Relaxed crystal structures

Cr2Pt5Al (P4/mmm), relaxed in PBE:
{"group": "P4/mmm", "cell": {"a": 3.986, "c": 7.526}, "sites": [["Cr", "1a", 0, 0, 0], ["Cr", "1b", 0, 0, 0.5], ["Pt", "1c", 0.5, 0.5, 0], ["Al", "1d", 0.5, 0.5, 0.5], ["Pt", "4i", 0, 0.5, 0.2647]]}

Cr2Pt5Al (Cmmm), relaxed in PBE:
{"group": "Cmmm", "cell": {"a": 8.086, "b": 7.406, "c": 3.994}, "sites": [["Al", "2a", 0, 0, 0], ["Pt", "2b", 0.5, 0, 0], ["Pt", "4e", 0.25, 0.25, 0], ["Cr", "4h", 0.2744, 0, 0.5], ["Pt", "4j", 0, 0.2201, 0.5]]}
